Relaxed structures from a DFT study of B on Al's site next to Li on Al's site in AlN (P63mc)

They can include metastable forms and reference structures, such as a clean host or a free molecule. Learned potentials proposed many of the starting structures, and made any amorphous part.

A periodic cell (Al148BLiN150, net moment 2 μB), relaxed in HSE06:
300
Lattice="15.5237 0 0 -7.7618 13.4439 0 0 0 14.9044" pbc="T T T"
Al 9.321 1.742 0.005
Al 12.411 1.727 0.003
Al 3.103 1.791 -0.001
Al 6.206 1.797 0.001
Al 1.552 4.484 -0.001
Al 4.658 4.483 -0.001
Al 10.862 4.469 0.004
Al -3.105 7.166 -0.001
Al 3.102 7.162 0
Al 9.319 7.159 0.002
Al 4.619 9.847 0.02
Al -1.545 9.863 0.001
Al 1.585 9.895 0.004
Al 0.034 12.572 0.006
B 3.031 12.576 0.037
N 3.084 12.556 1.683
N 0.013 1.804 1.901
N 3.109 1.796 1.899
N 6.207 1.797 1.898
N 9.305 1.792 1.896
N 12.406 1.797 1.9
N -1.556 4.479 1.896
N 1.557 4.488 1.899
N 4.658 4.485 1.898
N 7.76 4.481 1.896
N 10.86 4.482 1.9
N -3.105 7.169 1.898
N 0.001 7.174 1.895
N 3.105 7.17 1.897
N 6.208 7.174 1.896
N 9.316 7.162 1.901
N 7.769 9.841 1.903
N -4.654 9.857 1.898
N -1.55 9.861 1.897
N 1.557 9.862 1.894
N 4.651 9.857 1.894
N -6.192 12.551 1.9
N -3.094 12.55 1.897
N -0.002 12.555 1.894
N 6.207 12.549 2.088
Al 10.859 0.884 2.427
Al 4.582 11.645 2.424
Al 1.557 11.664 2.429
Al 1.557 0.899 2.481
Al 4.658 0.898 2.484
Al 7.755 0.902 2.484
Al 13.975 0.957 2.47
Al 0.004 3.594 2.48
Al 3.106 3.587 2.484
Al 6.208 3.588 2.485
Al 9.312 3.584 2.481
Al 12.411 3.589 2.477
Al -1.552 6.273 2.479
Al 1.551 6.276 2.485
Al 4.658 6.274 2.484
Al 7.761 6.273 2.482
Al 10.867 6.271 2.486
Al -3.103 8.961 2.482
Al 0 8.965 2.479
Al 3.097 8.954 2.486
Al 6.215 8.964 2.484
Al 9.322 8.952 2.483
Al 7.814 11.622 2.468
Al -4.644 11.652 2.479
Al -1.549 11.652 2.482
N 10.862 0.88 4.34
N 1.566 11.662 4.34
N 4.638 11.663 4.333
N 1.554 0.898 4.382
N 4.658 0.897 4.383
N 7.758 0.898 4.377
N 13.972 0.903 4.371
N 0 3.589 4.381
N 3.105 3.588 4.383
N 6.209 3.587 4.383
N 9.313 3.584 4.379
N 12.416 3.585 4.377
N -1.551 6.275 4.38
N 1.553 6.278 4.383
N 4.656 6.277 4.383
N 7.76 6.275 4.382
N 10.867 6.273 4.385
N -3.102 8.963 4.382
N 0.002 8.966 4.377
N 3.105 8.964 4.377
N 6.206 8.966 4.38
N 9.316 8.961 4.383
N 7.764 11.65 4.373
N -4.653 11.651 4.38
N -1.548 11.651 4.379
Al 12.41 1.79 4.948
Al 6.206 12.551 4.941
Al 0.004 1.797 4.966
Al 3.105 1.794 4.968
Al 6.208 1.794 4.97
Al 9.315 1.789 4.951
Al -1.555 4.481 4.966
Al 1.552 4.484 4.969
Al 4.656 4.483 4.969
Al 7.762 4.481 4.969
Al 10.865 4.481 4.968
Al -3.104 7.17 4.968
Al -0.001 7.173 4.968
Al 3.104 7.171 4.971
Al 6.209 7.172 4.969
Al 9.314 7.169 4.969
Al -4.655 9.859 4.968
Al -1.551 9.86 4.967
Al 1.554 9.867 4.952
Al 4.655 9.864 4.954
Al 7.763 9.856 4.966
Al -3.102 12.548 4.968
Al 0.005 12.549 4.952
Al -6.205 12.551 4.964
Al 3.099 12.554 4.966
N 12.416 1.79 6.849
N 6.204 12.547 6.844
N -0.005 1.791 6.864
N 3.104 1.793 6.866
N 6.21 1.793 6.868
N 9.315 1.791 6.851
N -1.555 4.481 6.865
N 1.551 4.483 6.867
N 4.656 4.484 6.868
N 7.762 4.482 6.867
N 10.865 4.479 6.867
N -3.105 7.17 6.867
N -0.001 7.172 6.867
N 3.104 7.175 6.869
N 6.208 7.174 6.867
N 9.313 7.17 6.867
N -4.657 9.859 6.866
N -1.552 9.86 6.866
N 1.552 9.864 6.852
N 4.655 9.867 6.854
N 7.76 9.861 6.864
N -6.212 12.547 6.863
N -3.104 12.548 6.866
N 0.003 12.548 6.853
N 3.105 12.548 6.858
Al 7.765 0.895 7.449
Al 10.865 0.902 7.444
Al 13.966 0.893 7.449
Al 3.103 8.97 7.45
Al 1.548 11.651 7.445
Al 1.55 0.896 7.452
Al 4.656 0.897 7.453
Al -0.003 3.585 7.453
Al 3.103 3.586 7.453
Al 6.209 3.586 7.454
Al 9.313 3.582 7.452
Al 12.418 3.58 7.451
Al -1.554 6.273 7.455
Al 1.55 6.275 7.454
Al 4.656 6.276 7.454
Al 7.761 6.275 7.455
Al 10.866 6.273 7.453
Al -3.105 8.963 7.453
Al 0.002 8.965 7.452
Al 6.206 8.967 7.451
Al 9.314 8.964 7.452
Al -4.658 11.652 7.453
Al -1.55 11.653 7.451
Al 4.661 11.655 7.45
Al 7.756 11.655 7.451
N 1.549 0.896 9.348
N 10.863 0.901 9.334
N 9.312 8.964 9.349
N 1.547 11.651 9.337
N 4.658 11.655 9.347
N 4.656 0.896 9.351
N 7.765 0.895 9.353
N 13.964 0.89 9.353
N -0.004 3.583 9.35
N 3.103 3.586 9.35
N 6.208 3.586 9.352
N 9.312 3.58 9.353
N 12.417 3.577 9.352
N -1.553 6.271 9.354
N 1.55 6.275 9.352
N 4.656 6.277 9.352
N 7.759 6.275 9.353
N 10.866 6.271 9.351
N -3.105 8.963 9.352
N 0.003 8.966 9.354
N 3.102 8.97 9.354
N 6.202 8.968 9.351
N -4.659 11.652 9.35
N -1.55 11.654 9.352
N 7.753 11.656 9.351
Al -0.005 1.789 9.94
Al 3.101 1.792 9.938
Al 6.209 1.792 9.935
Al 9.319 1.789 9.947
Al -1.556 4.476 9.942
Al 1.549 4.48 9.937
Al 4.655 4.482 9.937
Al 7.762 4.481 9.939
Al 10.866 4.477 9.938
Al -3.106 7.169 9.939
Al -0.002 7.171 9.94
Al 3.102 7.172 9.935
Al 6.208 7.174 9.94
Al 9.314 7.171 9.938
Al -4.66 9.86 9.94
Al -1.553 9.86 9.937
Al 1.55 9.869 9.945
Al 4.655 9.867 9.942
Al 7.76 9.862 9.94
Al -6.214 12.548 9.942
Al -3.106 12.548 9.938
Al 0.003 12.547 9.943
Al 3.097 12.554 9.905
Al 12.411 1.785 9.952
Al 6.206 12.548 9.962
N -0.004 1.788 11.832
N 3.103 1.793 11.835
N 6.21 1.793 11.832
N -1.561 4.473 11.842
N 1.549 4.482 11.834
N 4.656 4.484 11.835
N 7.764 4.479 11.838
N 10.864 4.476 11.835
N -3.106 7.168 11.836
N -0.002 7.176 11.84
N 3.102 7.175 11.833
N 6.206 7.178 11.84
N 9.314 7.167 11.834
N -4.658 9.858 11.837
N -1.552 9.86 11.836
N 7.759 9.854 11.83
N -6.212 12.548 11.833
N -3.099 12.547 11.836
N 0.013 12.545 11.849
N 3.087 12.556 11.78
N 9.323 1.78 11.853
N 12.395 1.774 11.852
N 1.554 9.881 11.854
N 4.648 9.88 11.853
N 6.19 12.539 11.878
Al 1.547 0.893 12.426
Al 4.655 0.896 12.421
Al 7.758 0.898 12.423
Al -0.003 3.578 12.428
Al 3.102 3.584 12.421
Al 6.208 3.585 12.42
Al 9.317 3.576 12.424
Al 12.409 3.568 12.433
Al -1.555 6.269 12.424
Al 1.55 6.273 12.42
Al 4.655 6.276 12.42
Al 7.762 6.275 12.421
Al 10.865 6.269 12.421
Al -3.106 8.962 12.422
Al 0.001 8.971 12.424
Al 3.1 8.963 12.42
Al 6.208 8.976 12.424
Al 9.311 8.961 12.426
Al -4.659 11.653 12.427
Al -1.546 11.652 12.422
Al 1.582 11.679 12.444
Al 4.605 11.685 12.395
Al 10.86 0.852 12.458
Al 13.967 0.901 12.47
Al 7.765 11.643 12.467
N 1.557 0.897 14.321
N 4.662 0.898 14.318
N 7.753 0.901 14.317
N 13.965 0.989 14.318
N 9.322 3.548 14.323
N 0.009 3.597 14.321
N 3.107 3.588 14.319
N 6.209 3.586 14.317
N 12.387 3.555 14.328
N -1.552 6.27 14.321
N 1.553 6.279 14.317
N 4.657 6.278 14.318
N 7.759 6.27 14.32
N 10.867 6.261 14.319
N 9.324 8.937 14.322
N -3.095 8.962 14.32
N 0.024 8.992 14.323
N 3.097 8.954 14.315
N 6.185 8.994 14.325
N 7.847 11.588 14.318
N -4.625 11.652 14.322
N -1.509 11.656 14.32
N 4.209 11.67 14.329
N 10.844 0.68 14.392
N 1.704 11.755 14.381
Li 6.291 12.593 14.738
Al -0.012 1.787 14.898
Al -1.564 4.459 14.898
Al 7.766 4.469 14.902
Al 0.003 7.179 14.901
Al 6.207 7.179 14.902
Al -4.657 9.858 14.9
Al 7.775 9.864 14.902
Al -6.212 12.537 14.896
Al -3.084 12.55 14.903

A periodic cell (Al148BLiN150, charge -1, net moment 1 μB), relaxed in HSE06:
300
Lattice="15.5237 0 0 -7.7618 13.4439 0 0 0 14.9044" pbc="T T T"
Al 9.303 1.711 0.005
Al 12.404 1.739 0.007
Al 0.001 1.797 0.003
Al 3.108 1.79 0
Al -1.56 4.471 0
Al 1.549 4.485 0.002
Al 4.656 4.484 0.002
Al 10.867 4.466 0.006
Al -3.109 7.163 0.005
Al 0.001 7.189 0
Al 3.105 7.168 0.005
Al 6.205 7.178 -0.001
Al 9.314 7.165 0.001
Al -1.564 9.886 0.001
Al 1.587 9.864 0.034
Al 4.621 9.897 0.008
Al 7.753 9.864 0.003
Al -6.23 12.55 0.001
B 3.172 12.571 0.047
Al 6.171 12.571 0.01
Li -0.16 12.642 0.062
N 3.123 12.552 1.685
N 0.001 1.796 1.9
N 3.101 1.795 1.9
N 6.203 1.798 1.9
N 9.32 1.79 1.9
N 12.426 1.79 1.898
N -1.553 4.481 1.898
N 1.55 4.485 1.901
N 4.654 4.486 1.901
N 7.764 4.479 1.895
N 10.87 4.481 1.903
N -3.108 7.164 1.903
N 0.001 7.175 1.899
N 3.105 7.171 1.901
N 6.209 7.173 1.897
N 9.314 7.169 1.9
N -1.558 9.847 1.904
N -4.661 9.857 1.898
N 1.56 9.858 1.904
N 4.654 9.86 1.897
N 7.759 9.86 1.899
N -6.219 12.549 1.9
N -3.114 12.548 1.901
N 6.21 12.553 1.898
N 0.009 12.54 2.018
Al 10.864 0.875 2.423
Al 1.556 11.68 2.424
Al 4.639 11.665 2.43
Al 1.554 0.897 2.484
Al 4.662 0.892 2.476
Al 7.76 0.873 2.461
Al 13.974 0.9 2.485
Al 0 3.587 2.486
Al 3.105 3.585 2.483
Al 6.21 3.579 2.478
Al 9.315 3.574 2.475
Al 12.418 3.581 2.481
Al -1.552 6.276 2.483
Al 1.55 6.278 2.486
Al 4.658 6.274 2.486
Al 7.761 6.269 2.479
Al 10.866 6.27 2.486
Al -3.104 8.963 2.482
Al -0.005 8.974 2.484
Al 3.105 8.963 2.489
Al 6.207 8.965 2.481
Al 9.314 8.962 2.482
Al -4.655 11.654 2.478
Al -1.533 11.659 2.463
Al 7.758 11.652 2.483
N 10.871 0.878 4.341
N 4.649 11.66 4.343
N 1.55 0.897 4.384
N 4.654 0.898 4.382
N 7.761 0.917 4.382
N 13.975 0.898 4.379
N 0 3.586 4.385
N 3.103 3.588 4.384
N 6.207 3.591 4.381
N 9.318 3.587 4.377
N 12.42 3.584 4.38
N -1.551 6.273 4.384
N 1.553 6.275 4.385
N 4.657 6.276 4.385
N 7.76 6.274 4.381
N 10.865 6.273 4.386
N -3.109 8.957 4.384
N 0.003 8.965 4.383
N 3.109 8.958 4.382
N 6.208 8.965 4.38
N 9.311 8.961 4.383
N -1.568 11.64 4.387
N 1.593 11.649 4.355
N -4.665 11.65 4.381
N 7.758 11.651 4.381
Al 9.316 1.787 4.943
Al 12.414 1.786 4.949
Al 0.007 12.547 4.895
Al 0 1.793 4.97
Al 3.107 1.792 4.965
Al 6.212 1.793 4.96
Al -1.554 4.481 4.969
Al 1.552 4.483 4.97
Al 4.658 4.482 4.967
Al 7.764 4.478 4.963
Al 10.866 4.479 4.966
Al -3.106 7.17 4.968
Al 0 7.175 4.969
Al 3.105 7.171 4.972
Al 6.21 7.171 4.968
Al 9.313 7.169 4.968
Al -4.658 9.859 4.965
Al -1.555 9.861 4.964
Al 1.559 9.868 4.954
Al 4.655 9.867 4.953
Al 7.761 9.859 4.968
Al -6.211 12.547 4.966
Al -3.104 12.545 4.96
Al 3.109 12.547 4.967
Al 6.204 12.548 4.952
N 9.321 1.792 6.848
N 0.005 12.546 6.827
N -0.002 1.793 6.869
N 3.102 1.795 6.864
N 6.209 1.794 6.863
N 12.419 1.792 6.852
N -1.553 4.482 6.869
N 1.552 4.483 6.869
N 4.657 4.484 6.867
N 7.764 4.482 6.864
N 10.868 4.48 6.867
N -3.105 7.168 6.868
N 0 7.171 6.868
N 3.105 7.173 6.871
N 6.21 7.172 6.869
N 9.313 7.17 6.868
N -4.659 9.858 6.865
N -1.552 9.855 6.866
N 1.555 9.86 6.857
N 4.658 9.863 6.855
N 7.76 9.859 6.868
N -6.213 12.548 6.866
N -3.108 12.548 6.862
N 3.111 12.55 6.862
N 6.208 12.548 6.855
Al 4.658 0.896 7.445
Al 7.767 0.889 7.431
Al 10.867 0.901 7.442
Al 13.967 0.895 7.449
Al 6.211 3.583 7.45
Al 9.314 3.578 7.449
Al 0.003 8.967 7.449
Al -4.656 11.652 7.45
Al -1.544 11.657 7.433
Al 1.546 11.656 7.434
Al 4.66 11.652 7.447
Al 1.553 0.896 7.452
Al -0.001 3.586 7.454
Al 3.105 3.585 7.452
Al 12.418 3.581 7.451
Al -1.552 6.275 7.455
Al 1.552 6.276 7.455
Al 4.658 6.274 7.455
Al 7.762 6.271 7.455
Al 10.866 6.272 7.453
Al -3.104 8.964 7.451
Al 3.105 8.97 7.451
Al 6.207 8.965 7.453
Al 9.315 8.963 7.454
Al 7.759 11.654 7.451
N 4.655 0.898 9.34
N 7.767 0.892 9.338
N 10.87 0.901 9.332
N 6.211 3.587 9.347
N 9.314 3.579 9.349
N -3.105 8.963 9.347
N 0.007 8.967 9.35
N -4.66 11.651 9.347
N -1.547 11.656 9.337
N 1.551 11.655 9.335
N 4.662 11.65 9.339
N 1.551 0.897 9.35
N 13.967 0.895 9.354
N -0.001 3.586 9.353
N 3.104 3.587 9.35
N 12.419 3.58 9.353
N -1.551 6.275 9.354
N 1.552 6.277 9.354
N 4.657 6.276 9.353
N 7.761 6.272 9.355
N 10.866 6.272 9.352
N 3.106 8.97 9.356
N 6.205 8.966 9.356
N 9.313 8.963 9.353
N 7.757 11.654 9.353
Al -0.001 1.792 9.937
Al 3.108 1.791 9.937
Al 6.213 1.788 9.93
Al 9.318 1.783 9.945
Al 12.411 1.788 9.948
Al -1.555 4.481 9.941
Al 1.553 4.483 9.939
Al 4.66 4.48 9.938
Al 7.764 4.475 9.942
Al 10.864 4.477 9.94
Al -3.106 7.173 9.94
Al 0 7.177 9.942
Al 3.105 7.175 9.937
Al 6.21 7.171 9.941
Al 9.315 7.169 9.94
Al -4.655 9.861 9.94
Al -1.551 9.866 9.934
Al 1.552 9.872 9.941
Al 4.657 9.869 9.948
Al 7.762 9.86 9.939
Al -6.209 12.548 9.939
Al -3.101 12.549 9.932
Al 0.001 12.549 9.948
Al 6.203 12.547 9.946
Al 3.107 12.553 9.904
N -0.003 1.793 11.834
N 3.102 1.795 11.833
N 6.206 1.791 11.816
N 9.337 1.774 11.84
N -1.557 4.48 11.84
N 1.551 4.486 11.836
N 4.657 4.484 11.834
N 7.768 4.473 11.841
N 10.866 4.477 11.835
N -3.106 7.169 11.835
N 0.002 7.181 11.842
N 3.105 7.178 11.835
N 6.21 7.176 11.841
N 9.314 7.169 11.838
N -4.657 9.859 11.837
N -1.55 9.855 11.82
N 7.76 9.86 11.837
N -6.217 12.547 11.836
N -3.108 12.552 11.819
N 3.116 12.555 11.779
N 12.408 1.78 11.854
N 1.558 9.885 11.851
N 4.654 9.881 11.856
N 0.015 12.541 11.852
N 6.194 12.545 11.851
Al 1.553 0.897 12.422
Al 4.662 0.893 12.422
Al 13.971 0.898 12.427
Al -0.001 3.586 12.422
Al 3.106 3.585 12.423
Al 6.21 3.573 12.428
Al 9.32 3.562 12.435
Al 12.412 3.576 12.427
Al -1.554 6.278 12.423
Al 1.552 6.279 12.424
Al 4.657 6.274 12.423
Al 7.763 6.267 12.426
Al 10.867 6.269 12.424
Al -3.098 8.967 12.429
Al -0.001 8.984 12.426
Al 3.103 8.969 12.426
Al 6.205 8.972 12.427
Al 9.315 8.963 12.424
Al -4.652 11.656 12.428
Al 1.589 11.695 12.409
Al 4.621 11.68 12.449
Al 7.754 11.653 12.425
Al 7.759 0.897 12.465
Al 10.865 0.851 12.459
Al -1.554 11.651 12.463
N 1.545 0.9 14.319
N 4.648 0.899 14.316
N 13.977 0.901 14.32
N 7.758 1 14.287
N 12.41 3.548 14.325
N -0.002 3.587 14.319
N 3.099 3.59 14.321
N 6.195 3.601 14.32
N 9.345 3.554 14.328
N -1.55 6.271 14.322
N 1.55 6.28 14.321
N 4.654 6.28 14.319
N 7.76 6.27 14.323
N 10.865 6.261 14.322
N -3.114 8.937 14.323
N 0.024 8.999 14.325
N 3.108 8.956 14.319
N 6.185 8.991 14.325
N 9.304 8.961 14.322
N -1.653 11.59 14.289
N -4.695 11.654 14.321
N 2.008 11.666 14.328
N 7.718 11.656 14.323
N 10.886 0.68 14.391
N 4.511 11.753 14.382
Al 6.228 1.783 14.896
Al 7.771 4.454 14.898
Al -4.655 9.861 14.901
Al -3.096 12.533 14.896

A periodic cell (Al148BLiN150, charge -2), relaxed in HSE06:
300
Lattice="15.5237 0 0 -7.7618 13.4439 0 0 0 14.9044" pbc="T T T"
Al 12.393 1.726 0.002
Al -0.002 1.795 0.004
Al 3.108 1.79 0.001
Al -1.56 4.471 0.001
Al 1.548 4.487 0.003
Al 4.656 4.485 0.004
Al 10.867 4.464 0.006
Al -3.105 7.166 0.005
Al 0.008 7.202 -0.001
Al 3.105 7.175 0.006
Al 6.204 7.179 -0.001
Al 9.316 7.165 0.001
Al 1.605 9.945 0.001
Al 4.617 9.906 0
Al 7.754 9.865 0.003
Al -6.226 12.549 0.002
B 3.096 12.501 0.012
Li 0.039 12.567 0.017
Al 6.166 12.563 0.009
N 3.12 12.542 1.693
N 0.001 1.797 1.903
N 3.099 1.796 1.903
N 6.197 1.803 1.904
N 9.319 1.79 1.899
N 12.424 1.788 1.897
N -1.554 4.48 1.9
N 1.549 4.484 1.903
N 4.652 4.487 1.904
N 7.764 4.479 1.898
N 10.87 4.481 1.903
N -3.107 7.164 1.905
N 0 7.173 1.899
N 3.105 7.167 1.904
N 6.21 7.172 1.899
N 9.315 7.168 1.901
N -1.559 9.848 1.904
N -4.66 9.857 1.9
N 1.561 9.853 1.898
N 4.657 9.857 1.897
N 7.762 9.859 1.901
N -6.219 12.55 1.903
N -3.119 12.55 1.903
N 6.215 12.554 1.902
N -0.005 12.55 2.054
Al 10.86 0.86 2.41
Al 1.55 11.68 2.392
Al 4.632 11.665 2.418
Al 1.552 0.897 2.484
Al 4.662 0.892 2.477
Al 7.756 0.874 2.458
Al 13.971 0.898 2.482
Al -0.001 3.587 2.486
Al 3.104 3.586 2.484
Al 6.208 3.58 2.479
Al 9.316 3.569 2.472
Al 12.416 3.576 2.478
Al -1.551 6.276 2.481
Al 1.55 6.279 2.484
Al 4.656 6.276 2.486
Al 7.762 6.268 2.479
Al 10.867 6.269 2.486
Al -3.101 8.965 2.48
Al 0.003 8.98 2.472
Al 3.1 8.967 2.477
Al 6.205 8.967 2.478
Al 9.315 8.963 2.482
Al -4.655 11.655 2.478
Al -1.535 11.663 2.459
Al 7.757 11.653 2.483
N 10.87 0.878 4.337
N 1.593 11.646 4.347
N 4.652 11.658 4.34
N 1.549 0.897 4.386
N 4.652 0.898 4.384
N 7.758 0.927 4.385
N 13.975 0.898 4.38
N -0.001 3.586 4.386
N 3.102 3.588 4.386
N 6.206 3.594 4.383
N 9.318 3.589 4.377
N 12.419 3.583 4.38
N -1.552 6.272 4.384
N 1.552 6.275 4.386
N 4.657 6.276 4.387
N 7.761 6.274 4.382
N 10.865 6.272 4.386
N -3.111 8.956 4.384
N 0.002 8.963 4.379
N 3.11 8.956 4.377
N 6.21 8.964 4.38
N 9.311 8.961 4.384
N -1.578 11.637 4.389
N 7.759 11.65 4.383
N -4.668 11.65 4.383
Al 9.317 1.785 4.94
Al 12.41 1.783 4.946
Al 1.559 9.871 4.942
Al 4.653 9.868 4.947
Al 0.008 12.546 4.868
Al 6.201 12.546 4.949
Al -0.002 1.793 4.97
Al 3.106 1.792 4.966
Al 6.212 1.794 4.961
Al -1.555 4.481 4.968
Al 1.551 4.484 4.97
Al 4.658 4.483 4.968
Al 7.764 4.477 4.963
Al 10.865 4.478 4.964
Al -3.106 7.17 4.967
Al 0 7.178 4.965
Al 3.105 7.174 4.968
Al 6.21 7.172 4.968
Al 9.313 7.169 4.968
Al -4.657 9.859 4.965
Al -1.554 9.861 4.96
Al 7.76 9.859 4.967
Al -6.213 12.547 4.967
Al -3.105 12.544 4.961
Al 3.105 12.544 4.954
N 9.322 1.793 6.847
N 1.555 9.859 6.849
N 0.004 12.546 6.813
N -0.003 1.793 6.87
N 3.1 1.795 6.865
N 6.207 1.796 6.864
N 12.418 1.792 6.85
N -1.554 4.481 6.869
N 1.551 4.484 6.87
N 4.656 4.484 6.868
N 7.764 4.482 6.864
N 10.867 4.48 6.866
N -3.105 7.168 6.868
N 0 7.171 6.866
N 3.105 7.173 6.87
N 6.21 7.172 6.869
N 9.313 7.17 6.869
N -4.659 9.858 6.866
N -1.552 9.854 6.864
N 4.658 9.862 6.852
N 7.76 9.859 6.869
N -6.213 12.548 6.868
N -3.11 12.549 6.863
N 3.111 12.55 6.853
N 6.207 12.547 6.853
Al 4.658 0.896 7.446
Al 7.767 0.884 7.426
Al 10.866 0.896 7.441
Al 13.964 0.894 7.449
Al 9.314 3.576 7.449
Al 0.005 8.969 7.448
Al -1.54 11.659 7.429
Al 1.544 11.657 7.426
Al 4.655 11.652 7.446
Al 1.552 0.896 7.454
Al -0.002 3.586 7.455
Al 3.105 3.586 7.454
Al 6.211 3.583 7.451
Al 12.417 3.579 7.451
Al -1.552 6.276 7.455
Al 1.551 6.278 7.455
Al 4.656 6.276 7.455
Al 7.762 6.271 7.456
Al 10.867 6.271 7.454
Al -3.102 8.965 7.451
Al 3.102 8.973 7.45
Al 6.204 8.967 7.454
Al 9.314 8.964 7.455
Al -4.656 11.653 7.452
Al 7.757 11.654 7.453
N 4.654 0.898 9.34
N 7.767 0.89 9.333
N 10.869 0.898 9.331
N 6.21 3.587 9.347
N 9.314 3.579 9.348
N -3.105 8.963 9.347
N 0.008 8.968 9.347
N -4.659 11.651 9.348
N -1.545 11.657 9.333
N 1.551 11.655 9.322
N 4.659 11.651 9.337
N 1.55 0.897 9.351
N 13.966 0.894 9.353
N -0.001 3.586 9.354
N 3.104 3.587 9.351
N 12.419 3.579 9.353
N -1.551 6.275 9.354
N 1.552 6.277 9.353
N 4.656 6.277 9.353
N 7.761 6.272 9.356
N 10.867 6.272 9.353
N 3.105 8.972 9.353
N 6.204 8.966 9.356
N 9.313 8.963 9.354
N 7.756 11.654 9.353
Al -0.004 1.791 9.939
Al 3.108 1.791 9.939
Al 6.216 1.785 9.932
Al 9.317 1.779 9.945
Al -1.556 4.481 9.943
Al 1.553 4.485 9.941
Al 4.66 4.48 9.941
Al 7.764 4.474 9.945
Al 10.863 4.475 9.942
Al -3.104 7.174 9.942
Al 0.001 7.181 9.944
Al 3.104 7.18 9.941
Al 6.209 7.173 9.944
Al 9.315 7.169 9.943
Al -4.653 9.862 9.943
Al -1.547 9.869 9.936
Al 7.76 9.861 9.942
Al -6.209 12.547 9.942
Al -3.096 12.548 9.934
Al 3.099 12.548 9.92
Al 12.407 1.784 9.95
Al 1.552 9.881 9.954
Al 4.652 9.872 9.954
Al 0.01 12.545 9.96
Al 6.198 12.545 9.951
N -0.004 1.793 11.835
N 3.101 1.795 11.834
N 6.205 1.791 11.815
N 9.334 1.777 11.835
N -1.557 4.48 11.841
N 1.551 4.486 11.837
N 4.657 4.484 11.835
N 7.767 4.474 11.842
N 10.866 4.477 11.836
N -3.106 7.17 11.836
N 0.001 7.18 11.841
N 3.105 7.178 11.836
N 6.21 7.175 11.842
N 9.314 7.169 11.839
N -4.656 9.86 11.839
N -1.549 9.856 11.819
N 7.761 9.86 11.839
N -6.216 12.547 11.838
N -3.106 12.552 11.819
N 3.112 12.552 11.787
N 12.408 1.781 11.852
N 1.557 9.886 11.851
N 4.654 9.879 11.855
N 0.021 12.54 11.85
N 6.194 12.543 11.851
Al 1.552 0.896 12.425
Al 4.665 0.892 12.425
Al 13.967 0.894 12.43
Al -0.001 3.586 12.424
Al 3.106 3.585 12.426
Al 6.211 3.57 12.432
Al 9.319 3.557 12.438
Al 12.412 3.573 12.43
Al -1.551 6.28 12.427
Al 1.552 6.283 12.426
Al 4.655 6.276 12.427
Al 7.762 6.267 12.429
Al 10.868 6.268 12.427
Al -3.093 8.971 12.432
Al 0.006 8.99 12.432
Al 3.097 8.977 12.439
Al 6.202 8.974 12.432
Al 9.316 8.965 12.428
Al -4.647 11.658 12.432
Al 7.752 11.654 12.43
Al 10.859 0.844 12.465
Al 7.761 0.888 12.472
Al -1.541 11.657 12.471
Al 1.597 11.696 12.522
Al 4.611 11.68 12.473
N 1.545 0.901 14.322
N 4.645 0.902 14.318
N 13.98 0.902 14.321
N 7.75 1.015 14.287
N 12.412 3.548 14.326
N -0.001 3.587 14.321
N 3.097 3.59 14.323
N 6.192 3.603 14.323
N 9.345 3.559 14.329
N -1.547 6.272 14.324
N 1.551 6.277 14.322
N 4.654 6.277 14.322
N 7.761 6.269 14.325
N 10.868 6.262 14.324
N -3.11 8.938 14.325
N 3.115 8.944 14.325
N 0.031 9.001 14.325
N 6.191 8.988 14.327
N 9.308 8.962 14.324
N -1.648 11.594 14.292
N -4.689 11.657 14.325
N 7.728 11.657 14.326
N 10.88 0.691 14.381
N 1.894 11.703 14.369
N 4.542 11.749 14.389
Al 9.304 1.7 14.902
Al 6.229 1.778 14.899
Al 7.771 4.451 14.898
Al -4.649 9.864 14.901
Al -1.549 9.893 14.902
Al -3.079 12.535 14.897
